Relaxed surfaces of Bi4In2S9 (P-3c1)

Miller indices refer to the conventional cell with roughly a = 7.0 Å, c = 18.7 Å. A slab's termination, or an adsorbate's site, needn't be the most stable one. Unless it was free, the lattice is the bulk crystal's, which may come from another functional.

A (01-11) slab with N added as an adsorbate (16 Bi, 8 In, 1 N and 36 S atoms, net moment 1 μB), relaxed in RPBE with the first 42 atoms held:
61
Lattice="7.0482 0 0 -3.5241 19.8954 0 0 0 25.8583" pbc="T T F"
S 1.306 14.265 6.06
Bi 3.601 15.309 6.21
S 4.819 7.386 6.542
S 0.102 1.043 6.56
S 1.772 4.96 6.727
Bi -1.598 19.226 6.91
S 3.028 17.638 7.175
S -0.691 11.05 7.317
In -0.132 6.419 7.532
S 3.617 1.475 7.749
Bi 4.099 9.866 7.699
In 1.366 2.755 7.792
S 1.462 8.205 8.233
Bi 0.284 13.532 8.423
S -2.356 14.773 8.501
Bi 3.46 6.352 8.786
S 5.814 4.779 9.114
S 2.376 11.808 9.3
S -1.364 18.557 9.462
In 3.48 17.085 9.744
Bi 0.229 10.081 9.858
S 4.65 8.634 9.99
S 1.587 15.275 10.202
S 1.13 2.386 10.32
Bi 3.437 0.971 10.358
In 3.646 13.566 10.807
S -1.096 12.39 10.956
S 2.131 18.893 11.058
S 2.492 5.974 11.511
Bi -0.177 4.611 11.573
S -2.492 15.794 11.847
Bi 0.177 17.157 11.785
S 4.918 2.875 12.301
S 1.096 9.378 12.403
In 3.402 8.202 12.551
Bi 0.087 0.902 13.001
S -1.13 19.382 13.038
S 5.461 6.493 13.156
S 2.398 13.134 13.368
Bi -0.229 11.687 13.5
In 3.568 4.683 13.614
S 1.364 3.211 13.896
S 4.655 9.968 14.073
S 1.231 16.983 14.249
Bi 3.581 15.412 14.599
S 2.343 7.022 14.906
Bi -0.149 8.246 14.909
S -1.454 13.552 15.133
S 6.966 0.377 15.607
Bi 3.008 11.857 15.609
In -1.357 18.984 15.559
In 0.143 15.34 15.844
S 0.732 10.674 16.023
S 3.995 4.147 16.192
Bi 1.619 2.5 16.442
S -1.769 16.79 16.644
S 3.446 0.792 16.784
S 2.24 14.379 16.815
Bi 3.056 6.277 17.328
S -0.749 7.714 17.651
N 4.879 7.161 18.135

A (01-11) slab with N added as an adsorbate (16 Bi, 8 In, 1 N and 36 S atoms, net moment 1 μB), relaxed in RPBE with the first 42 atoms held:
61
Lattice="7.0482 0 0 -3.5241 19.8954 0 0 0 25.8583" pbc="T T F"
S 1.306 14.265 6.06
Bi 3.601 15.309 6.21
S 4.819 7.386 6.542
S 0.102 1.043 6.56
S 1.772 4.96 6.727
Bi -1.598 19.226 6.91
S 3.028 17.638 7.175
S -0.691 11.05 7.317
In -0.132 6.419 7.532
S 3.617 1.475 7.749
Bi 4.099 9.866 7.699
In 1.366 2.755 7.792
S 1.462 8.205 8.233
Bi 0.284 13.532 8.423
S -2.356 14.773 8.501
Bi 3.46 6.352 8.786
S 5.814 4.779 9.114
S 2.376 11.808 9.3
S -1.364 18.557 9.462
In 3.48 17.085 9.744
Bi 0.229 10.081 9.858
S 4.65 8.634 9.99
S 1.587 15.275 10.202
S 1.13 2.386 10.32
Bi 3.437 0.971 10.358
In 3.646 13.566 10.807
S -1.096 12.39 10.956
S 2.131 18.893 11.058
S 2.492 5.974 11.511
Bi -0.177 4.611 11.573
S -2.492 15.794 11.847
Bi 0.177 17.157 11.785
S 4.918 2.875 12.301
S 1.096 9.378 12.403
In 3.402 8.202 12.551
Bi 0.087 0.902 13.001
S -1.13 19.382 13.038
S 5.461 6.493 13.156
S 2.398 13.134 13.368
Bi -0.229 11.687 13.5
In 3.568 4.683 13.614
S 1.364 3.211 13.896
S 4.676 9.963 14.051
S 1.216 17 14.278
Bi 3.646 15.429 14.592
S 2.354 6.971 14.869
Bi -0.285 8.225 14.94
S -1.454 13.573 15.14
S 6.629 0.034 15.508
Bi 2.969 11.877 15.643
In -0.775 18.954 15.576
In 0.176 15.308 15.891
S 0.7 10.724 16.034
S 4.273 4.195 16.104
N 0.979 0.385 16.225
Bi 1.987 2.414 16.514
S -1.646 16.857 16.65
S 4.024 0.866 16.717
S 2.292 14.379 16.832
Bi 3.495 6.425 17.137
S -1.347 7.642 17.319

A (01-11) slab with N added as an adsorbate (16 Bi, 8 In, 1 N and 36 S atoms, net moment 1 μB), relaxed in RPBE with the first 42 atoms held:
61
Lattice="7.0482 0 0 -3.5241 19.8954 0 0 0 25.8583" pbc="T T F"
S 1.306 14.265 6.06
Bi 3.601 15.309 6.21
S 4.819 7.386 6.542
S 0.102 1.043 6.56
S 1.772 4.96 6.727
Bi -1.598 19.226 6.91
S 3.028 17.638 7.175
S -0.691 11.05 7.317
In -0.132 6.419 7.532
S 3.617 1.475 7.749
Bi 4.099 9.866 7.699
In 1.366 2.755 7.792
S 1.462 8.205 8.233
Bi 0.284 13.532 8.423
S -2.356 14.773 8.501
Bi 3.46 6.352 8.786
S 5.814 4.779 9.114
S 2.376 11.808 9.3
S -1.364 18.557 9.462
In 3.48 17.085 9.744
Bi 0.229 10.081 9.858
S 4.65 8.634 9.99
S 1.587 15.275 10.202
S 1.13 2.386 10.32
Bi 3.437 0.971 10.358
In 3.646 13.566 10.807
S -1.096 12.39 10.956
S 2.131 18.893 11.058
S 2.492 5.974 11.511
Bi -0.177 4.611 11.573
S -2.492 15.794 11.847
Bi 0.177 17.157 11.785
S 4.918 2.875 12.301
S 1.096 9.378 12.403
In 3.402 8.202 12.551
Bi 0.087 0.902 13.001
S -1.13 19.382 13.038
S 5.461 6.493 13.156
S 2.398 13.134 13.368
Bi -0.229 11.687 13.5
In 3.568 4.683 13.614
S 1.364 3.211 13.896
S 4.612 10.005 14.019
S 1.363 17.099 14.215
Bi 3.691 15.549 14.545
S 2.277 7.071 14.873
Bi -0.477 8.298 15.057
S -1.288 13.709 15.097
S 6.949 0.428 15.614
N 0.166 10.468 15.598
In -1.354 19.114 15.573
Bi 3.284 12.162 15.68
In 0.289 15.492 15.829
S 3.974 4.199 16.2
Bi 1.591 2.617 16.456
S -1.688 16.881 16.602
S 3.424 0.912 16.823
S 1.227 10.796 16.774
S 2.394 14.55 16.849
Bi 3.275 6.513 17.164
S 5.522 7.646 17.422

A (01-11) slab with N added as an adsorbate (16 Bi, 8 In, 1 N and 36 S atoms, net moment 1 μB), relaxed in RPBE with the first 42 atoms held:
61
Lattice="7.0482 0 0 -3.5241 19.8954 0 0 0 25.8583" pbc="T T F"
S 1.306 14.265 6.06
Bi 3.601 15.309 6.21
S 4.819 7.386 6.542
S 0.102 1.043 6.56
S 1.772 4.96 6.727
Bi -1.598 19.226 6.91
S 3.028 17.638 7.175
S -0.691 11.05 7.317
In -0.132 6.419 7.532
S 3.617 1.475 7.749
Bi 4.099 9.866 7.699
In 1.366 2.755 7.792
S 1.462 8.205 8.233
Bi 0.284 13.532 8.423
S -2.356 14.773 8.501
Bi 3.46 6.352 8.786
S 5.814 4.779 9.114
S 2.376 11.808 9.3
S -1.364 18.557 9.462
In 3.48 17.085 9.744
Bi 0.229 10.081 9.858
S 4.65 8.634 9.99
S 1.587 15.275 10.202
S 1.13 2.386 10.32
Bi 3.437 0.971 10.358
In 3.646 13.566 10.807
S -1.096 12.39 10.956
S 2.131 18.893 11.058
S 2.492 5.974 11.511
Bi -0.177 4.611 11.573
S -2.492 15.794 11.847
Bi 0.177 17.157 11.785
S 4.918 2.875 12.301
S 1.096 9.378 12.403
In 3.402 8.202 12.551
Bi 0.087 0.902 13.001
S -1.13 19.382 13.038
S 5.461 6.493 13.156
S 2.398 13.134 13.368
Bi -0.229 11.687 13.5
In 3.568 4.683 13.614
S 1.364 3.211 13.896
S 4.653 9.961 14.068
S 1.563 17.357 14.19
Bi 3.614 15.36 14.835
S 2.362 7 14.881
Bi -0.241 8.195 14.964
S -1.401 13.578 15.255
N 0.444 17.273 15.347
S -0.017 0.3 15.587
Bi 3.002 11.805 15.573
In -1.237 18.798 15.642
S 0.733 10.655 16.015
S 4.029 4.099 16.158
Bi 1.551 2.421 16.446
In -0.063 15.401 16.413
S 3.392 0.761 16.871
S 2.164 14.351 16.897
S -2.147 16.753 16.98
Bi 3.482 6.401 17.156
S -1.267 7.454 17.314

A (01-11) slab with N added as an adsorbate (16 Bi, 8 In, 1 N and 36 S atoms, net moment 1 μB), relaxed in RPBE with the first 42 atoms held:
61
Lattice="7.0482 0 0 -3.5241 19.8954 0 0 0 25.8583" pbc="T T F"
S 1.306 14.265 6.06
Bi 3.601 15.309 6.21
S 4.819 7.386 6.542
S 0.102 1.043 6.56
S 1.772 4.96 6.727
Bi -1.598 19.226 6.91
S 3.028 17.638 7.175
S -0.691 11.05 7.317
In -0.132 6.419 7.532
S 3.617 1.475 7.749
Bi 4.099 9.866 7.699
In 1.366 2.755 7.792
S 1.462 8.205 8.233
Bi 0.284 13.532 8.423
S -2.356 14.773 8.501
Bi 3.46 6.352 8.786
S 5.814 4.779 9.114
S 2.376 11.808 9.3
S -1.364 18.557 9.462
In 3.48 17.085 9.744
Bi 0.229 10.081 9.858
S 4.65 8.634 9.99
S 1.587 15.275 10.202
S 1.13 2.386 10.32
Bi 3.437 0.971 10.358
In 3.646 13.566 10.807
S -1.096 12.39 10.956
S 2.131 18.893 11.058
S 2.492 5.974 11.511
Bi -0.177 4.611 11.573
S -2.492 15.794 11.847
Bi 0.177 17.157 11.785
S 4.918 2.875 12.301
S 1.096 9.378 12.403
In 3.402 8.202 12.551
Bi 0.087 0.902 13.001
S -1.13 19.382 13.038
S 5.461 6.493 13.156
S 2.398 13.134 13.368
Bi -0.229 11.687 13.5
In 3.568 4.683 13.614
S 1.364 3.211 13.896
S 4.671 9.953 14.068
S 1.237 17.005 14.24
Bi 3.592 15.413 14.558
S 2.372 6.919 14.88
Bi -0.345 8.217 14.941
S -1.457 13.582 15.122
S 6.791 0.283 15.584
N 4.261 3.959 15.588
In -1.373 19.035 15.564
Bi 2.929 11.928 15.686
In 0.136 15.363 15.821
S 0.691 10.749 16.04
Bi 1.088 2.447 16.438
S -1.762 16.832 16.628
S 2.233 14.411 16.822
S 3.049 0.947 16.979
S 3.777 4.341 17.04
Bi 3.197 7.043 17.282
S 5.699 7.537 17.288

A (01-11) slab (16 Bi, 8 In and 36 S atoms), relaxed in RPBE with the first 42 atoms held:
60
Lattice="7.0482 0 0 -3.5241 19.8954 0 0 0 25.8583" pbc="T T F"
S 1.306 14.265 6.06
Bi 3.601 15.309 6.21
S 4.819 7.386 6.542
S 0.102 1.043 6.56
S 1.772 4.96 6.727
Bi -1.598 19.226 6.91
S 3.028 17.638 7.175
S -0.691 11.05 7.317
In -0.132 6.419 7.532
S 3.617 1.475 7.749
Bi 4.099 9.866 7.699
In 1.366 2.755 7.792
S 1.462 8.205 8.233
Bi 0.284 13.532 8.423
S -2.356 14.773 8.501
Bi 3.46 6.352 8.786
S 5.814 4.779 9.114
S 2.376 11.808 9.3
S -1.364 18.557 9.462
In 3.48 17.085 9.744
Bi 0.229 10.081 9.858
S 4.65 8.634 9.99
S 1.587 15.275 10.202
S 1.13 2.386 10.32
Bi 3.437 0.971 10.358
In 3.646 13.566 10.807
S -1.096 12.39 10.956
S 2.131 18.893 11.058
S 2.492 5.974 11.511
Bi -0.177 4.611 11.573
S -2.492 15.794 11.847
Bi 0.177 17.157 11.785
S 4.918 2.875 12.301
S 1.096 9.378 12.403
In 3.402 8.202 12.551
Bi 0.087 0.902 13.001
S -1.13 19.382 13.038
S 5.461 6.493 13.156
S 2.398 13.134 13.368
Bi -0.229 11.687 13.5
In 3.568 4.683 13.614
S 1.364 3.211 13.896
S 4.672 9.958 14.056
S 1.24 16.987 14.241
Bi 3.591 15.414 14.566
S 2.358 6.981 14.847
Bi -0.292 8.239 14.929
S -1.46 13.562 15.127
S 6.942 0.4 15.607
In -1.386 19.02 15.566
Bi 2.94 11.913 15.67
In 0.131 15.352 15.823
S 0.686 10.723 16.043
S 4.025 4.122 16.193
Bi 1.595 2.545 16.449
S -1.775 16.808 16.625
S 3.416 0.829 16.791
S 2.229 14.384 16.819
Bi 3.445 6.453 17.141
S -1.315 7.509 17.293

A (01-11) slab (24 Bi, 12 In and 54 S atoms), relaxed in r2SCAN+rVV10:
90
Lattice="6.896 0 0 -3.448 19.4961 0 0 0 31.2923" pbc="T T F"
S 1.392 13.831 7.317
Bi 3.609 14.976 7.455
S 4.597 7.182 7.764
S 1.622 4.85 7.858
Bi -1.718 19.083 8.098
S 6.542 0.964 8.226
S 2.887 17.231 8.371
In -0.217 6.303 8.713
S -0.742 10.752 8.684
S 3.205 1.744 8.833
Bi 3.874 9.637 9.017
In 0.837 2.86 9.162
S 1.388 7.894 9.685
Bi 0.364 13.27 9.665
S -2.232 14.457 9.734
Bi 3.3 5.975 9.829
S 5.75 4.478 10.151
S -1.205 18.169 10.499
S 2.357 11.473 10.567
In 3.495 16.779 10.829
Bi 0.117 9.858 11.143
S 4.574 8.305 11.187
S 1.611 15.019 11.333
Bi 3.458 1.016 11.395
S 1.167 2.288 11.637
In 3.554 13.3 11.955
S 2.222 18.567 12.149
S -0.998 12.222 12.189
S 2.503 5.729 12.672
Bi -0.091 4.54 12.812
S -2.359 15.577 12.94
Bi 0.102 16.907 12.922
S 4.798 2.742 13.395
In 3.453 7.947 13.615
S 1.251 9.233 13.623
Bi 0.038 0.828 13.851
S -0.876 19.21 14.089
S 2.493 12.796 14.237
S 5.394 6.275 14.331
Bi 0.001 11.689 14.634
In 3.446 4.452 14.794
S 1.117 3.313 15.007
S 4.798 9.708 15.023
S 0.979 16.423 15.34
Bi 3.421 15.126 15.45
Bi 0.027 8.029 15.842
S 2.469 6.732 15.952
S 5.779 0.346 16.285
S -1.35 13.447 16.27
In 0.002 18.703 16.499
Bi 3.447 11.466 16.658
S -1.946 16.88 16.961
S 0.955 10.359 17.055
S 4.324 3.945 17.204
Bi -0.038 2.83 17.442
S 2.197 13.922 17.669
In -0.005 15.208 17.677
S 2.098 0.917 17.897
Bi 3.346 6.248 18.37
S -1.089 7.577 18.353
Bi 3.539 18.615 18.481
S 0.945 17.426 18.621
S 1.226 4.588 19.143
S 4.446 10.933 19.103
In -0.106 9.855 19.337
S 5.729 1.371 19.655
Bi 3.437 2.643 19.897
S 1.837 8.136 19.959
Bi 3.331 13.297 20.15
S -1.126 14.849 20.105
In -0.047 6.376 20.463
S 1.091 11.682 20.725
S 4.653 4.986 20.793
S -2.302 18.677 21.142
Bi 0.148 17.18 21.463
S -1.216 8.698 21.559
Bi 3.084 9.885 21.628
S 2.06 15.261 21.608
In 6.059 0.799 22.13
Bi -0.426 13.517 22.275
S 3.69 1.915 22.459
S 4.19 12.403 22.608
In 3.665 16.852 22.58
S 0.561 5.924 22.922
S 0.354 2.695 23.067
Bi 5.165 4.072 23.194
S 1.826 18.305 23.434
S -1.149 15.973 23.528
Bi -0.161 8.179 23.837
S 2.056 9.324 23.975

A (11-23) slab (32 Bi, 16 In and 72 S atoms), relaxed in r2SCAN+rVV10 with the first 54 atoms held:
120
Lattice="11.9442 0 0 5.9721 21.2468 0 0 0 26.2213" pbc="T T F"
S 5.972 1.423 11.052
S 7.862 8.454 11.236
S 10.054 15.458 11.192
S 5.783 15.384 11.325
Bi 1.991 6.103 11.424
S 12.133 8.38 11.369
Bi 3.981 13.192 11.428
S 1.692 1.171 11.504
S 10.252 1.171 11.504
S 3.894 8.295 11.522
S 14.023 15.299 11.478
In 5.972 20.335 11.462
S 8.051 4.559 11.688
S 10.252 11.683 11.705
S 13.636 11.683 11.705
In 11.944 13.765 11.748
S 15.838 18.802 11.732
S 11.755 4.473 11.84
Bi 9.953 6.751 11.785
Bi 13.935 20.909 11.782
S 12.133 18.716 11.884
S 4.082 4.399 11.973
S 7.862 18.642 12.017
S 5.972 11.431 12.157
Bi 3.981 1.729 12.934
Bi 7.963 15.887 12.93
In 5.972 8.872 12.968
In 11.944 2.303 13.254
Bi 13.935 9.446 13.288
Bi 15.926 16.535 13.291
S 5.972 20.991 14.064
S 13.834 6.776 14.248
S 4.082 13.779 14.204
S 11.755 13.705 14.337
Bi 7.963 4.424 14.436
S 6.161 6.702 14.381
Bi 9.953 11.513 14.44
S 9.866 6.616 14.534
S 8.051 13.62 14.49
In 11.944 18.656 14.474
S 10.252 20.739 14.516
S 13.636 20.739 14.516
S 2.079 2.88 14.7
S 4.28 10.004 14.717
S 7.664 10.004 14.717
S 9.866 17.123 14.743
Bi 3.981 5.072 14.797
In 5.972 12.087 14.759
Bi 7.963 19.23 14.794
S 5.783 2.795 14.852
S 6.161 17.038 14.896
S 10.054 2.721 14.985
S 13.834 16.964 15.029
S 11.944 9.752 15.169
Bi 13.992 12.617 7.593
Bi 16.15 19.551 7.644
S 11.798 2.773 7.952
S 16.019 16.978 8.044
S 13.722 10.15 8.226
S 10.036 20.58 8.2
S 7.454 2.943 8.299
S 8.179 17.156 8.286
S 4.083 2.957 8.414
S 6.116 10.037 8.405
S 11.716 17.223 8.384
S 9.738 10.227 8.474
S 7.514 13.684 8.452
In 5.8 1.038 8.612
In 12.158 5.067 8.558
Bi 9.822 15.102 8.576
S 5.77 6.327 8.74
Bi 7.849 8.079 8.65
S 4.187 13.252 8.679
S 2.376 5.973 8.756
Bi 2.068 1.334 8.853
Bi 4.072 8.42 8.922
In 6.144 15.816 8.932
S 14.025 20.309 8.941
S 9.962 5.983 8.982
S 6.258 20.135 8.956
S 11.992 13.149 9.145
Bi 9.617 3.258 9.872
In 11.834 10.543 9.919
Bi 9.97 18.515 9.938
Bi 7.977 11.473 10.042
Bi 13.797 17.553 10.002
In 5.839 4.14 10.072
In 12.077 7.035 16.149
Bi 10.091 14.869 16.219
Bi 15.912 20.949 16.179
In 6.083 0.632 16.302
Bi 8.299 7.917 16.349
Bi 13.918 13.907 16.283
S 11.896 19.272 17.077
S 7.954 5.192 17.239
Bi 1.9 2.755 17.299
S 9.864 12.113 17.281
S 5.686 12.286 17.266
In 5.8 16.606 17.289
Bi 3.904 9.841 17.368
S 12.146 4.848 17.481
S 3.596 5.202 17.466
S 7.757 19.17 17.543
Bi 10.067 3.096 17.571
In 12.117 10.137 17.61
Bi 14.067 17.32 17.646
S 8.178 0.948 17.747
In 5.758 6.108 17.663
S 11.8 1.138 17.816
S 13.833 8.218 17.807
S 12.172 15.199 17.838
S 16.374 18.738 17.77
S 10.463 8.232 17.922
S 15.71 15.265 17.935
S 4.194 1.025 17.995
S 13.853 11.842 18.022
S 7.87 15.444 18.177
S 6.119 8.402 18.269
Bi 7.738 12.87 18.577
Bi 9.897 19.805 18.628
